Relaxed structures from a DFT study of a neutral Ga atom on In's site in H-covered InP(001)-2×2

They can include metastable forms and reference structures, such as a clean host or a free molecule. Learned potentials proposed many of the starting structures, and made any amorphous part.

A slab (GaH16In55P64), relaxed in r2SCAN+rVV10 with the first 28 atoms held:
136
Lattice="11.7716 0 0 0 11.7716 0 0 0 35" pbc="T T F"
H 0.703 0.703 6
H 6.588 0.703 6
H 2.24 2.24 6
H 8.126 2.24 6
H 5.183 5.183 6
H 11.069 5.183 6
H 0.703 6.588 6
H 6.588 6.588 6
H 2.24 8.126 6
H 8.126 8.126 6
H 5.183 11.069 6
H 11.069 11.069 6
P 1.472 1.472 6.929
P 7.357 1.472 6.929
P 4.414 4.414 6.929
P 10.3 4.414 6.929
P 1.472 7.357 6.929
P 7.357 7.357 6.929
P 4.414 10.3 6.929
P 10.3 10.3 6.929
In 2.943 0 8.4
In 8.829 0 8.4
In 0 2.943 8.4
In 5.886 2.943 8.4
In 2.943 5.886 8.4
In 8.829 5.886 8.4
In 0 8.829 8.4
In 5.886 8.829 8.4
P 4.41 1.505 9.872
P 10.288 1.512 9.873
P 1.505 4.41 9.873
P 7.398 4.402 9.872
P 4.402 7.398 9.873
P 10.295 7.391 9.872
P 1.512 10.288 9.872
P 7.391 10.296 9.873
In 0.032 0.031 11.301
In 5.918 0.033 11.323
In 0.033 5.918 11.323
In 5.918 5.917 11.301
In 3.01 3.009 11.37
In 8.895 3.01 11.39
In 3.009 8.895 11.39
In 8.895 8.895 11.37
P 1.508 1.507 12.779
P 7.393 1.51 12.812
P 4.476 4.474 12.824
P 1.508 7.395 12.812
P 7.394 7.393 12.779
P 10.361 10.361 12.825
P 10.361 4.476 12.854
P 4.475 10.361 12.854
In 8.877 0.046 14.289
In 2.969 0.066 14.288
In 0.065 2.969 14.287
In 5.93 2.991 14.293
In 2.992 5.931 14.288
In 8.856 5.953 14.288
In 0.044 8.877 14.29
In 5.951 8.854 14.287
P 4.437 1.538 15.764
P 10.363 1.503 15.761
P 1.541 4.438 15.757
P 7.389 4.479 15.761
P 4.479 7.387 15.76
P 10.324 7.426 15.763
P 7.424 10.325 15.757
P 1.501 10.364 15.761
In 5.929 0.04 17.178
In 8.88 2.996 17.187
In 0.046 5.927 17.174
In 2.993 8.878 17.183
In 0.043 0.045 17.278
In 2.988 2.992 17.286
In 5.934 5.932 17.279
In 8.876 8.882 17.285
P 7.405 1.514 18.626
P 10.353 4.464 18.641
P 1.518 7.401 18.627
P 4.462 10.344 18.641
P 1.51 1.519 18.772
P 4.465 4.46 18.769
P 7.401 7.41 18.772
P 10.346 10.351 18.775
In 3.033 0.003 20.17
In 8.831 0.102 20.177
In 5.977 2.933 20.168
In 11.763 3.029 20.188
In 8.93 5.901 20.17
In 2.951 5.982 20.165
In 0.089 8.822 20.167
In 5.883 8.921 20.188
P 4.541 1.431 21.644
P 7.49 4.381 21.617
P 1.453 4.537 21.634
P 1.588 10.268 21.632
P 7.322 10.44 21.647
P 10.253 1.602 21.67
P 10.426 7.335 21.657
P 4.384 7.471 21.657
In 0.041 0.035 22.907
In 2.992 2.985 22.901
In 5.95 5.912 22.899
In 8.87 8.895 22.91
In 5.942 0.058 23.325
In 8.837 3.008 23.323
In 0.065 5.922 23.295
In 2.976 8.884 23.295
P 1.529 1.501 24.29
P 4.511 4.407 24.303
P 7.421 7.387 24.289
P 10.309 10.385 24.321
P 7.305 1.617 24.915
P 10.371 4.452 24.852
P 1.517 7.407 24.858
P 4.475 10.318 24.853
Ga 5.641 3.13 25.919
In 2.964 0.307 26.009
In 0.149 2.725 26.028
In 3.263 5.844 26
In 8.808 6.16 26.023
In 6.015 8.577 26.028
In 11.546 8.969 26.033
In 9.085 0.029 26.055
P 6.632 5.075 27.066
P 2.342 3.681 27.164
P 8.14 9.6 27.195
P 0.783 11.125 27.196
P 4.002 2.202 27.392
P 5.137 6.681 27.529
P 10.983 0.904 27.563
P 9.696 8.032 27.555
H 6.931 4.652 28.384
H 2.068 3.985 28.519
H 7.793 9.908 28.533
H 1.098 10.779 28.533

A slab (GaH16In55P64), relaxed in r2SCAN+rVV10 with the first 28 atoms held:
136
Lattice="11.7716 0 0 0 11.7716 0 0 0 35" pbc="T T F"
H 0.703 0.703 6
H 6.588 0.703 6
H 2.24 2.24 6
H 8.126 2.24 6
H 5.183 5.183 6
H 11.069 5.183 6
H 0.703 6.588 6
H 6.588 6.588 6
H 2.24 8.126 6
H 8.126 8.126 6
H 5.183 11.069 6
H 11.069 11.069 6
P 1.472 1.472 6.929
P 7.357 1.472 6.929
P 4.414 4.414 6.929
P 10.3 4.414 6.929
P 1.472 7.357 6.929
P 7.357 7.357 6.929
P 4.414 10.3 6.929
P 10.3 10.3 6.929
In 2.943 0 8.4
In 8.829 0 8.4
In 0 2.943 8.4
In 5.886 2.943 8.4
In 2.943 5.886 8.4
In 8.829 5.886 8.4
In 0 8.829 8.4
In 5.886 8.829 8.4
P 4.409 1.506 9.872
P 10.289 1.512 9.873
P 1.506 4.409 9.872
P 7.396 4.404 9.873
P 4.404 7.396 9.873
P 10.295 7.391 9.872
P 1.512 10.288 9.873
P 7.392 10.295 9.872
In 0.032 0.032 11.303
In 5.918 0.032 11.32
In 0.032 5.918 11.32
In 5.918 5.917 11.307
In 3.009 3.009 11.371
In 8.894 3.01 11.388
In 3.01 8.894 11.388
In 8.895 8.895 11.371
P 1.508 1.508 12.783
P 7.394 1.508 12.808
P 4.473 4.473 12.828
P 1.508 7.393 12.808
P 7.396 7.396 12.785
P 10.361 10.361 12.826
P 10.361 4.476 12.851
P 4.476 10.361 12.851
In 8.875 0.047 14.288
In 2.973 0.064 14.288
In 0.063 2.971 14.288
In 5.929 2.985 14.29
In 2.986 5.93 14.29
In 8.862 5.953 14.29
In 0.046 8.874 14.288
In 5.952 8.86 14.29
P 4.442 1.531 15.766
P 10.361 1.503 15.76
P 1.531 4.442 15.763
P 7.389 4.475 15.752
P 4.475 7.389 15.756
P 10.334 7.422 15.766
P 7.423 10.333 15.763
P 1.504 10.361 15.757
In 5.931 0.043 17.2
In 8.876 2.995 17.184
In 0.045 5.928 17.2
In 2.992 8.878 17.185
In 0.046 0.042 17.27
In 2.988 2.991 17.275
In 5.931 5.928 17.264
In 8.88 8.882 17.275
P 7.398 1.537 18.646
P 1.537 7.398 18.646
P 10.328 4.467 18.653
P 7.404 7.403 18.748
P 4.467 10.328 18.653
P 1.516 1.515 18.759
P 4.462 4.461 18.754
P 10.35 10.349 18.766
In 3.04 0.008 20.164
In 8.834 0.099 20.163
In 5.972 2.971 20.186
In 11.769 3.029 20.163
In 8.891 5.896 20.186
In 2.983 5.982 20.185
In 0.088 8.822 20.164
In 5.886 8.879 20.185
P 4.54 1.446 21.64
P 10.256 1.609 21.642
P 1.446 4.539 21.613
P 10.419 7.325 21.64
P 1.609 10.256 21.619
P 7.326 10.419 21.613
P 7.379 4.485 21.69
P 4.485 7.38 21.714
In 0.054 0.038 22.884
In 3.017 3.034 22.891
Ga 5.941 5.923 22.913
In 8.831 8.848 22.891
In 5.947 0.032 23.276
In 8.83 3.036 23.264
In 0.06 5.918 23.276
In 3.01 8.856 23.264
P 4.548 4.547 24.208
P 7.318 7.317 24.207
P 1.532 1.534 24.261
P 10.331 10.333 24.262
P 7.407 1.523 24.822
P 10.342 4.458 24.823
P 1.524 7.404 24.823
P 4.461 10.341 24.824
In 2.92 0.304 25.99
In 0.116 2.729 25.994
In 5.688 3.091 25.965
In 3.276 5.874 25.972
In 8.773 6.177 25.965
In 5.991 8.588 25.971
In 11.561 8.945 25.991
In 9.135 11.749 25.995
P 2.284 3.724 27.121
P 8.141 9.581 27.121
P 6.648 5.217 27.181
P 0.768 11.097 27.161
P 10.981 0.884 27.527
P 3.846 2.17 27.485
P 5.088 6.776 27.544
P 9.695 8.019 27.485
H 1.976 4.09 28.453
H 6.985 4.879 28.513
H 7.775 9.889 28.453
H 1.103 10.761 28.494

A slab (GaH16In55P64), relaxed in r2SCAN+rVV10 with the first 28 atoms held:
136
Lattice="11.7716 0 0 0 11.7716 0 0 0 35" pbc="T T F"
H 0.703 0.703 6
H 6.588 0.703 6
H 2.24 2.24 6
H 8.126 2.24 6
H 5.183 5.183 6
H 11.069 5.183 6
H 0.703 6.588 6
H 6.588 6.588 6
H 2.24 8.126 6
H 8.126 8.126 6
H 5.183 11.069 6
H 11.069 11.069 6
P 1.472 1.472 6.929
P 7.357 1.472 6.929
P 4.414 4.414 6.929
P 10.3 4.414 6.929
P 1.472 7.357 6.929
P 7.357 7.357 6.929
P 4.414 10.3 6.929
P 10.3 10.3 6.929
In 2.943 0 8.4
In 8.829 0 8.4
In 0 2.943 8.4
In 5.886 2.943 8.4
In 2.943 5.886 8.4
In 8.829 5.886 8.4
In 0 8.829 8.4
In 5.886 8.829 8.4
P 4.41 1.505 9.872
P 10.287 1.513 9.873
P 1.505 4.41 9.872
P 7.399 4.401 9.873
P 4.402 7.398 9.873
P 10.296 7.39 9.872
P 1.513 10.288 9.873
P 7.39 10.296 9.872
In 0.032 0.032 11.301
In 5.918 0.031 11.323
In 0.033 5.918 11.323
In 5.918 5.917 11.301
In 3.009 3.009 11.367
In 8.895 3.009 11.395
In 3.009 8.895 11.392
In 8.895 8.895 11.367
P 1.509 1.509 12.778
P 7.392 1.506 12.814
P 4.474 4.475 12.821
P 1.508 7.394 12.813
P 7.394 7.395 12.778
P 10.36 10.36 12.821
P 10.363 4.477 12.857
P 4.476 10.361 12.857
In 8.876 0.04 14.289
In 2.97 0.069 14.288
In 0.07 2.97 14.289
In 5.925 2.989 14.289
In 2.992 5.928 14.289
In 8.857 5.957 14.288
In 0.041 8.876 14.289
In 5.954 8.854 14.289
P 4.433 1.543 15.768
P 10.364 1.501 15.754
P 1.546 4.435 15.765
P 7.386 4.478 15.75
P 4.481 7.384 15.759
P 10.321 7.432 15.768
P 7.429 10.318 15.765
P 1.498 10.367 15.755
In 5.932 0.043 17.172
In 8.877 2.994 17.172
In 0.044 5.927 17.172
In 2.991 8.88 17.172
In 0.042 0.046 17.274
In 2.991 2.993 17.306
In 5.935 5.925 17.275
In 8.877 8.879 17.306
P 7.406 1.521 18.62
P 10.344 4.459 18.627
P 1.518 7.404 18.618
P 4.461 10.347 18.625
P 1.495 1.521 18.78
P 4.484 4.458 18.786
P 7.407 7.381 18.78
P 10.344 10.37 18.786
In 3.036 0.006 20.158
In 8.832 0.132 20.19
In 6.007 2.935 20.191
In 11.735 3.031 20.19
In 8.927 5.86 20.191
In 2.952 5.988 20.156
In 0.09 8.826 20.157
In 5.88 8.91 20.157
P 4.537 1.44 21.632
P 1.44 4.541 21.606
P 10.425 7.328 21.632
P 4.396 7.469 21.64
P 1.586 10.279 21.616
P 7.324 10.425 21.606
P 10.196 1.669 21.723
P 7.557 4.307 21.701
In 0.031 0.061 22.877
In 2.98 3 22.876
In 5.966 5.898 22.878
In 8.866 8.885 22.876
In 5.968 0.056 23.271
Ga 8.865 3.001 23.254
In 0.036 5.896 23.271
In 2.978 8.887 23.278
P 1.527 1.508 24.263
P 4.451 4.473 24.264
P 7.391 7.414 24.263
P 10.356 10.338 24.264
P 7.487 1.606 24.721
P 10.259 4.378 24.722
P 1.507 7.389 24.827
P 4.476 10.358 24.827
In 9.14 -0.001 25.959
In 2.92 0.301 26.002
In 0.094 2.724 25.959
In 5.699 3.067 25.958
In 3.247 5.864 26.008
In 8.797 6.166 25.958
In 6 8.617 26.007
In 11.564 8.945 26.002
P 2.262 3.703 27.139
P 8.162 9.603 27.139
P 6.654 5.211 27.154
P 0.761 11.104 27.166
P 10.971 0.893 27.516
P 3.844 2.158 27.5
P 5.096 6.768 27.536
P 9.706 8.02 27.499
H 1.932 4.023 28.477
H 6.995 4.869 28.484
H 7.841 9.932 28.477
H 1.088 10.777 28.504

A slab (GaH16In55P64), relaxed in r2SCAN+rVV10 with the first 28 atoms held:
136
Lattice="11.7716 0 0 0 11.7716 0 0 0 35" pbc="T T F"
H 0.703 0.703 6
H 6.588 0.703 6
H 2.24 2.24 6
H 8.126 2.24 6
H 5.183 5.183 6
H 11.069 5.183 6
H 0.703 6.588 6
H 6.588 6.588 6
H 2.24 8.126 6
H 8.126 8.126 6
H 5.183 11.069 6
H 11.069 11.069 6
P 1.472 1.472 6.929
P 7.357 1.472 6.929
P 4.414 4.414 6.929
P 10.3 4.414 6.929
P 1.472 7.357 6.929
P 7.357 7.357 6.929
P 4.414 10.3 6.929
P 10.3 10.3 6.929
In 2.943 0 8.4
In 8.829 0 8.4
In 0 2.943 8.4
In 5.886 2.943 8.4
In 2.943 5.886 8.4
In 8.829 5.886 8.4
In 0 8.829 8.4
In 5.886 8.829 8.4
P 4.408 1.504 9.874
P 10.288 1.513 9.871
P 1.505 4.409 9.871
P 7.399 4.404 9.874
P 4.403 7.398 9.871
P 10.295 7.39 9.874
P 1.513 10.288 9.873
P 7.391 10.295 9.871
In 0.031 0.034 11.301
In 5.917 0.028 11.323
In 0.033 5.916 11.323
In 5.919 5.922 11.302
In 3.004 3.007 11.371
In 8.899 3.011 11.39
In 3.011 8.894 11.39
In 8.893 8.895 11.37
P 1.5 1.51 12.786
P 7.395 1.508 12.803
P 4.474 4.476 12.817
P 1.511 7.392 12.809
P 7.391 7.401 12.786
P 10.359 10.363 12.821
P 10.368 4.472 12.859
P 4.478 10.354 12.859
In 8.875 0.047 14.285
In 2.969 0.065 14.282
In 0.064 2.968 14.309
In 5.93 2.99 14.277
In 2.994 5.929 14.286
In 8.858 5.953 14.283
In 0.044 8.876 14.28
In 5.952 8.856 14.309
P 4.441 1.54 15.747
P 7.387 4.475 15.744
P 1.5 10.361 15.75
P 10.341 1.505 15.775
P 1.56 4.433 15.77
P 4.483 7.367 15.773
P 10.327 7.427 15.753
P 7.422 10.347 15.772
In 5.931 0.076 17.193
In 8.844 2.993 17.201
In 0.049 5.928 17.163
In 2.991 8.876 17.171
In 0.042 0.042 17.265
In 3.024 2.99 17.297
In 5.935 5.896 17.29
In 8.878 8.883 17.272
P 10.347 4.462 18.615
P 1.535 7.385 18.616
P 4.463 10.349 18.615
P 1.517 1.518 18.745
P 7.315 1.605 18.699
P 7.402 7.402 18.745
P 4.548 4.376 18.832
P 10.336 10.361 18.761
In 3.069 0.038 20.143
In 8.806 0.127 20.145
Ga 5.974 2.941 20.142
In 11.77 3.03 20.145
In 8.895 5.864 20.144
In 2.98 5.953 20.145
In 0.092 8.819 20.142
In 5.88 8.913 20.146
P 4.623 1.534 21.531
P 7.391 4.299 21.508
P 10.271 1.595 21.622
P 1.445 4.537 21.597
P 10.411 7.311 21.609
P 4.385 7.477 21.623
P 1.612 10.281 21.583
P 7.327 10.423 21.595
In 3.014 3.002 22.84
In 5.937 5.889 22.841
In 0.061 0.034 22.863
In 8.869 8.879 22.863
In 5.946 0.071 23.227
In 8.825 3.001 23.227
In 0.057 5.921 23.257
In 2.975 8.892 23.258
P 1.55 1.513 24.232
P 7.409 7.372 24.232
P 4.459 4.463 24.271
P 10.35 10.343 24.254
P 7.397 1.525 24.817
P 10.328 4.454 24.787
P 1.515 7.406 24.815
P 4.47 10.365 24.788
In 0.125 2.73 25.948
In 6.007 8.613 25.948
In 2.926 0.307 25.988
In 5.67 3.065 26.003
In 3.244 5.869 25.995
In 8.804 6.185 25.987
In 11.559 8.947 25.991
In 9.133 11.75 25.98
P 2.26 3.712 27.147
P 8.151 9.591 27.132
P 0.769 11.103 27.146
P 6.647 5.223 27.16
P 10.985 0.898 27.494
P 3.82 2.155 27.526
P 5.093 6.793 27.51
P 9.71 8.035 27.514
H 1.906 4.035 28.479
H 6.979 4.901 28.497
H 7.794 9.916 28.462
H 1.099 10.779 28.484

A slab (GaH16In55P64), relaxed in r2SCAN+rVV10 with the first 28 atoms held:
136
Lattice="11.7716 0 0 0 11.7716 0 0 0 35" pbc="T T F"
H 0.703 0.703 6
H 6.588 0.703 6
H 2.24 2.24 6
H 8.126 2.24 6
H 5.183 5.183 6
H 11.069 5.183 6
H 0.703 6.588 6
H 6.588 6.588 6
H 2.24 8.126 6
H 8.126 8.126 6
H 5.183 11.069 6
H 11.069 11.069 6
P 1.472 1.472 6.929
P 7.357 1.472 6.929
P 4.414 4.414 6.929
P 10.3 4.414 6.929
P 1.472 7.357 6.929
P 7.357 7.357 6.929
P 4.414 10.3 6.929
P 10.3 10.3 6.929
In 2.943 0 8.4
In 8.829 0 8.4
In 0 2.943 8.4
In 5.886 2.943 8.4
In 2.943 5.886 8.4
In 8.829 5.886 8.4
In 0 8.829 8.4
In 5.886 8.829 8.4
P 4.413 1.5 9.876
P 10.286 1.514 9.871
P 1.5 4.413 9.876
P 7.398 4.402 9.868
P 4.402 7.398 9.868
P 10.301 7.388 9.876
P 1.514 10.286 9.87
P 7.388 10.301 9.876
In 0.032 0.031 11.293
In 5.919 0.032 11.341
In 0.033 5.918 11.341
In 5.918 5.917 11.292
In 3.008 3.008 11.364
In 8.894 3.011 11.388
In 3.011 8.894 11.388
In 8.895 8.896 11.364
P 1.506 1.506 12.77
P 7.389 1.53 12.823
P 4.477 4.476 12.811
P 1.53 7.389 12.823
P 7.392 7.392 12.768
P 10.363 10.362 12.815
P 10.34 4.48 12.866
P 4.481 10.34 12.866
In 8.879 0.049 14.275
In 2.97 0.063 14.274
In 0.062 2.968 14.274
In 5.929 3.024 14.305
In 3.025 5.93 14.304
In 8.824 5.954 14.303
In 5.953 8.822 14.303
In 0.048 8.877 14.275
P 4.439 1.54 15.738
P 10.349 1.516 15.748
P 1.54 4.439 15.735
P 10.325 7.425 15.738
P 1.516 10.349 15.745
P 7.426 10.324 15.735
P 7.304 4.561 15.824
P 4.561 7.304 15.827
In 5.931 0.043 17.147
In 0.046 5.928 17.147
In 0.046 0.043 17.248
In 8.849 3.022 17.157
Ga 5.932 5.93 17.241
In 3.02 8.851 17.157
In 3.019 3.022 17.253
In 8.85 8.852 17.253
P 7.403 1.517 18.595
P 10.349 4.462 18.602
P 4.55 4.55 18.643
P 7.316 7.316 18.638
P 1.517 7.403 18.594
P 4.463 10.348 18.602
P 1.532 1.532 18.723
P 10.334 10.334 18.729
In 3.04 0.012 20.13
In 8.835 0.096 20.13
In 0.001 3.028 20.13
In 5.976 2.972 20.098
In 8.891 5.893 20.099
In 2.983 5.987 20.099
In 0.085 8.823 20.129
In 5.881 8.88 20.099
P 4.544 1.464 21.585
P 10.272 1.593 21.609
P 7.48 4.385 21.586
P 1.464 4.544 21.56
P 10.402 7.322 21.585
P 4.387 7.479 21.612
P 1.595 10.27 21.583
P 7.322 10.402 21.56
In 0.056 0.037 22.862
In 2.983 3.001 22.857
In 5.942 5.923 22.865
In 8.865 8.883 22.857
In 5.945 0.033 23.226
In 0.06 5.919 23.226
In 8.864 3.002 23.252
In 2.977 8.889 23.251
P 1.521 1.52 24.251
P 4.461 4.46 24.257
P 7.406 7.405 24.256
P 10.345 10.344 24.252
P 7.401 1.512 24.8
P 10.354 4.464 24.8
P 1.513 7.401 24.8
P 4.465 10.353 24.8
In 2.921 0.307 25.983
In 0.12 2.733 25.983
In 5.674 3.057 25.985
In 3.245 5.862 25.984
In 8.808 6.191 25.985
In 6.004 8.62 25.984
In 11.559 8.944 25.984
In 9.132 11.746 25.983
P 6.653 5.213 27.149
P 0.767 11.099 27.146
P 2.271 3.709 27.154
P 8.157 9.594 27.154
P 10.978 0.887 27.511
P 3.831 2.148 27.519
P 5.092 6.774 27.513
P 9.717 8.035 27.519
H 1.937 4.041 28.488
H 6.984 4.881 28.484
H 7.824 9.928 28.488
H 1.1 10.766 28.481

A slab (GaH16In55P64), relaxed in r2SCAN+rVV10 with the first 28 atoms held:
136
Lattice="11.7716 0 0 0 11.7716 0 0 0 35" pbc="T T F"
H 0.703 0.703 6
H 6.588 0.703 6
H 2.24 2.24 6
H 8.126 2.24 6
H 5.183 5.183 6
H 11.069 5.183 6
H 0.703 6.588 6
H 6.588 6.588 6
H 2.24 8.126 6
H 8.126 8.126 6
H 5.183 11.069 6
H 11.069 11.069 6
P 1.472 1.472 6.929
P 7.357 1.472 6.929
P 4.414 4.414 6.929
P 10.3 4.414 6.929
P 1.472 7.357 6.929
P 7.357 7.357 6.929
P 4.414 10.3 6.929
P 10.3 10.3 6.929
In 2.943 0 8.4
In 8.829 0 8.4
In 0 2.943 8.4
In 5.886 2.943 8.4
In 2.943 5.886 8.4
In 8.829 5.886 8.4
In 0 8.829 8.4
In 5.886 8.829 8.4
P 4.404 1.508 9.875
P 10.289 1.511 9.868
P 1.511 4.406 9.875
P 7.397 4.403 9.868
P 4.404 7.396 9.871
P 10.292 7.397 9.875
P 1.511 10.29 9.871
P 7.394 10.29 9.875
In 0.03 0.033 11.299
In 5.916 0.03 11.315
In 0.034 5.919 11.315
In 5.919 5.916 11.299
In 3.009 3.009 11.388
In 8.895 3.009 11.381
In 3.009 8.895 11.383
In 8.894 8.895 11.388
P 1.488 1.513 12.792
P 7.394 1.508 12.796
P 4.496 4.47 12.835
P 10.361 4.475 12.839
P 1.509 7.395 12.802
P 7.399 7.373 12.792
P 4.474 10.36 12.846
P 10.356 10.381 12.835
In 2.967 0.066 14.275
In 8.875 0.078 14.301
In 0.032 2.97 14.302
In 5.962 2.988 14.302
In 2.994 5.931 14.275
In 8.857 5.919 14.302
In 0.044 8.878 14.275
In 5.951 8.852 14.275
P 4.44 1.541 15.739
P 1.538 4.437 15.736
P 4.492 7.372 15.748
P 10.323 7.424 15.739
P 7.427 10.326 15.736
P 1.486 10.377 15.744
P 10.273 1.591 15.823
P 7.477 4.387 15.82
In 5.963 0.074 17.148
In 0.013 5.896 17.147
In 0.014 0.073 17.246
Ga 8.876 2.992 17.16
In 5.962 5.897 17.246
In 2.991 8.879 17.154
In 2.991 2.993 17.255
In 8.876 8.879 17.255
P 7.489 1.603 18.513
P 10.261 4.374 18.519
P 1.502 7.387 18.582
P 4.477 10.363 18.589
P 1.514 1.517 18.73
P 4.464 4.462 18.736
P 7.403 7.4 18.73
P 10.347 10.35 18.736
In 3.042 0.006 20.125
In 8.837 0.131 20.1
In 6.006 2.939 20.099
In 11.735 3.025 20.1
In 8.922 5.861 20.099
In 2.945 5.987 20.125
In 0.089 8.819 20.125
In 5.88 8.916 20.126
P 4.557 1.446 21.582
P 10.269 1.595 21.613
P 7.482 4.382 21.587
P 1.42 4.533 21.557
P 10.418 7.307 21.582
P 4.382 7.482 21.606
P 1.598 10.266 21.579
P 7.331 10.444 21.557
In 2.98 2.998 22.826
In 8.867 8.884 22.826
In 0.057 0.034 22.856
In 5.939 5.924 22.857
In 5.948 0.036 23.24
In 0.056 5.915 23.24
In 8.862 3.003 23.254
In 2.976 8.889 23.251
P 1.527 1.52 24.239
P 4.45 4.458 24.24
P 7.405 7.413 24.239
P 10.344 10.337 24.24
P 7.402 1.516 24.806
P 10.348 4.462 24.806
P 1.514 7.4 24.8
P 4.464 10.35 24.801
In 2.922 0.308 25.978
In 0.123 2.73 25.973
In 5.668 3.06 25.974
In 3.244 5.859 25.977
In 8.803 6.197 25.974
In 6.005 8.619 25.977
In 11.556 8.942 25.978
In 9.133 11.741 25.974
P 2.27 3.708 27.147
P 6.649 5.215 27.134
P 8.156 9.594 27.147
P 0.768 11.096 27.137
P 10.98 0.884 27.499
P 3.83 2.15 27.513
P 5.09 6.774 27.503
P 9.714 8.034 27.513
H 1.933 4.04 28.481
H 6.985 4.879 28.468
H 7.823 9.931 28.481
H 1.101 10.763 28.472

A slab (GaH16In55P64), relaxed in r2SCAN+rVV10 with the first 28 atoms held:
136
Lattice="11.7716 0 0 0 11.7716 0 0 0 35" pbc="T T F"
H 0.703 0.703 6
H 6.588 0.703 6
H 2.24 2.24 6
H 8.126 2.24 6
H 5.183 5.183 6
H 11.069 5.183 6
H 0.703 6.588 6
H 6.588 6.588 6
H 2.24 8.126 6
H 8.126 8.126 6
H 5.183 11.069 6
H 11.069 11.069 6
P 1.472 1.472 6.929
P 7.357 1.472 6.929
P 4.414 4.414 6.929
P 10.3 4.414 6.929
P 1.472 7.357 6.929
P 7.357 7.357 6.929
P 4.414 10.3 6.929
P 10.3 10.3 6.929
In 2.943 0 8.4
In 8.829 0 8.4
In 0 2.943 8.4
In 5.886 2.943 8.4
In 2.943 5.886 8.4
In 8.829 5.886 8.4
In 0 8.829 8.4
In 5.886 8.829 8.4
P 4.409 1.506 9.865
P 10.272 1.52 9.878
P 1.521 4.402 9.879
P 7.398 4.401 9.864
P 4.411 7.381 9.879
P 10.295 7.392 9.868
P 1.512 10.287 9.867
P 7.382 10.314 9.88
In 0.027 0.034 11.287
In 5.918 0.063 11.339
In 0.036 5.915 11.309
In 5.917 5.888 11.316
In 3.036 3.01 11.383
In 8.867 3.009 11.404
In 3.013 8.891 11.376
In 8.891 8.9 11.356
P 1.508 1.509 12.758
P 10.361 4.474 12.833
P 1.524 7.379 12.795
P 7.392 7.393 12.758
P 4.477 10.36 12.834
P 10.345 10.377 12.808
P 7.309 1.596 12.875
P 4.559 4.39 12.884
In 3 0.096 14.258
In 8.848 0.075 14.261
In 0.065 2.967 14.261
Ga 5.928 2.994 14.255
In 3.02 5.902 14.259
In 8.827 5.922 14.258
In 0.043 8.877 14.255
In 5.952 8.854 14.262
P 4.528 1.626 15.636
P 7.302 4.389 15.634
P 10.362 1.501 15.727
P 1.541 4.438 15.722
P 4.477 7.386 15.726
P 10.311 7.412 15.713
P 7.426 10.326 15.723
P 1.515 10.377 15.71
In 5.934 0.077 17.103
In 8.843 2.991 17.112
In 0.042 5.93 17.13
In 2.99 8.883 17.139
In 0.05 0.04 17.231
In 3.026 2.995 17.209
In 5.93 5.893 17.202
In 8.879 8.876 17.238
P 7.402 1.517 18.588
P 10.326 4.459 18.565
P 1.515 7.404 18.581
P 4.466 10.371 18.565
P 1.539 1.522 18.694
P 4.465 4.459 18.728
P 7.398 7.381 18.693
P 10.351 10.345 18.724
In 3.042 0.01 20.117
In 8.837 0.097 20.121
In 5.974 2.936 20.128
In 11.768 3.028 20.09
In 8.923 5.892 20.117
In 2.948 5.985 20.118
In 0.089 8.822 20.125
In 5.883 8.915 20.09
P 4.536 1.441 21.606
P 10.278 1.598 21.591
P 7.483 4.385 21.58
P 1.433 4.535 21.564
P 10.421 7.324 21.601
P 4.388 7.488 21.59
P 1.599 10.271 21.575
P 7.324 10.416 21.566
In 2.975 3 22.85
In 5.94 5.929 22.849
In 0.057 0.039 22.851
In 8.864 8.883 22.852
In 5.947 0.027 23.243
In 8.869 3.001 23.243
In 0.059 5.915 23.243
In 2.981 8.889 23.243
P 1.517 1.519 24.25
P 4.457 4.466 24.242
P 7.403 7.404 24.25
P 10.346 10.348 24.245
P 7.407 1.515 24.797
P 10.349 4.459 24.806
P 1.519 7.403 24.798
P 4.463 10.345 24.806
In 2.92 0.305 25.98
In 0.118 2.729 25.985
In 5.674 3.061 25.97
In 3.248 5.862 25.981
In 8.805 6.19 25.981
In 6.004 8.615 25.985
In 11.56 8.946 25.976
In 9.135 11.747 25.981
P 2.273 3.708 27.147
P 6.652 5.21 27.144
P 8.158 9.594 27.148
P 0.767 11.097 27.145
P 10.978 0.884 27.514
P 3.835 2.15 27.508
P 5.092 6.77 27.513
P 9.719 8.034 27.51
H 1.943 4.041 28.483
H 6.983 4.87 28.477
H 7.828 9.928 28.483
H 1.1 10.76 28.479
